Relaxed structures: In0.25Al0.75As0.375P0.625/ZnSe0.75Te0.25 on GaAs(110)

Each layer is strained to the substrate's lattice, and an alloy is one quasirandom cell.

A superlattice of the two layers (Al24As12In8P20Se24Te8Zn32), relaxed in r2SCAN:
128
Lattice="7.9917 0 0 0 11.302 0 0 0 32.4743" pbc="T T T"
As 1.979 4.15 0.906
P 1.999 10.036 1.004
As 6.001 4.005 1.075
As 6 9.888 1.078
Al 0.013 11.288 1.052
In 4.036 5.638 1.152
In 7.943 5.659 1.22
Al 3.989 11.264 1.228
As 7.912 1.324 3.088
In 2.029 2.833 3.129
Al 5.952 2.761 3.145
Al 5.991 8.524 3.147
In 1.992 8.571 3.078
P 4.071 1.33 3.164
P 4.077 7.127 3.182
P 7.903 7.136 3.242
Al 4.016 0.006 5.127
As 5.976 4.289 5.091
Al 0.019 5.72 5.138
Al 3.973 5.746 5.108
P 5.975 9.925 5.081
Al 7.971 11.234 5.085
P 2.01 4.389 5.156
P 2.014 10.018 5.162
As 0.003 1.431 7.012
P 3.988 1.424 7.04
Al 2.042 2.834 6.969
Al 5.944 2.778 7.021
P 0.004 7.233 6.97
P 3.99 7.234 6.954
Al 5.988 8.524 6.987
Al 2.004 8.573 7.029
P 2.014 9.99 8.948
Al 3.98 0.048 9.013
As 2.007 4.201 8.966
In 4.032 5.781 9.034
In 7.949 5.757 9.039
As 5.979 9.881 9.042
Al 0.02 11.284 8.999
As 5.976 4.084 9.054
P 4.07 1.293 11.053
As 7.912 1.289 11.063
Al 5.946 2.74 11.079
In 2.032 2.809 11.145
Al 5.989 8.537 11.136
In 2 8.593 11.078
P 4.079 7.146 11.161
P 7.906 7.143 11.157
As 5.981 4.291 13.002
Al 4.022 0.023 13.06
P 2.008 4.407 13.134
Al 0.011 5.728 13.053
Al 3.983 5.744 13.062
P 5.979 9.921 13.087
Al 7.968 11.257 13.097
P 2.014 10.025 13.175
P 3.992 1.492 14.928
Al 5.953 2.818 14.944
Al 2.038 2.858 14.934
Al 2.004 8.445 14.938
Al 5.99 8.438 14.936
As 0.004 1.485 14.993
P 0.001 7.139 14.955
P 3.997 7.135 14.975
Zn 3.982 0.05 16.768
Zn 0.014 5.714 16.804
Zn 3.985 5.737 16.842
Se 5.985 4.233 16.929
Se 2.016 9.835 16.947
Se 5.981 9.846 16.944
Zn 0.018 11.295 16.884
Se 2.009 4.22 16.97
Zn 6.001 2.674 18.841
Se 3.979 1.316 18.873
Se 0.018 7.037 18.894
Se 3.983 7.038 18.943
Se 0.022 1.311 18.956
Zn 1.997 2.75 18.961
Zn 6.001 8.428 18.984
Zn 1.996 8.456 18.986
Zn 3.909 5.622 20.916
Zn 0.087 5.657 20.883
Zn 4.007 11.239 20.884
Zn 7.99 0.016 21.03
Se 1.981 4.145 20.975
Te 6.011 4.138 20.968
Se 1.983 9.881 20.984
Se 6.018 9.87 20.975
Se 0.019 1.329 23.126
Te 3.982 1.321 23.091
Zn 1.915 2.87 23.092
Te 0.015 7.031 23.086
Te 3.985 7.024 23.097
Zn 2.005 8.648 23.104
Zn 5.992 8.626 23.089
Zn 6.083 2.803 23.193
Se 1.983 4.153 25.193
Se 6.008 4.163 25.216
Zn 0.008 5.576 25.247
Zn 3.986 5.553 25.243
Se 1.978 9.85 25.223
Se 6.011 9.854 25.211
Zn 0.011 11.277 25.187
Zn 3.983 11.204 25.262
Se 0.016 1.333 27.216
Se 3.978 1.347 27.215
Zn 6.004 2.693 27.16
Zn 1.985 2.759 27.206
Se 0.012 7.02 27.207
Se 3.985 7.02 27.205
Zn 1.986 8.434 27.225
Zn 6.007 8.42 27.224
Se 1.979 4.126 29.24
Zn 3.903 5.608 29.196
Zn 0.094 5.65 29.208
Se 1.982 9.852 29.236
Se 6.012 9.867 29.213
Zn 3.992 11.202 29.17
Te 6.013 4.133 29.308
Zn 0.007 11.27 29.251
Te 0.024 7.163 31.325
Te 3.974 7.152 31.282
Se 0.021 1.254 31.394
Te 3.98 1.276 31.402
Zn 1.911 2.858 31.363
Zn 5.984 8.749 31.416
Zn 6.091 2.765 31.518
Zn 2.013 8.819 31.499
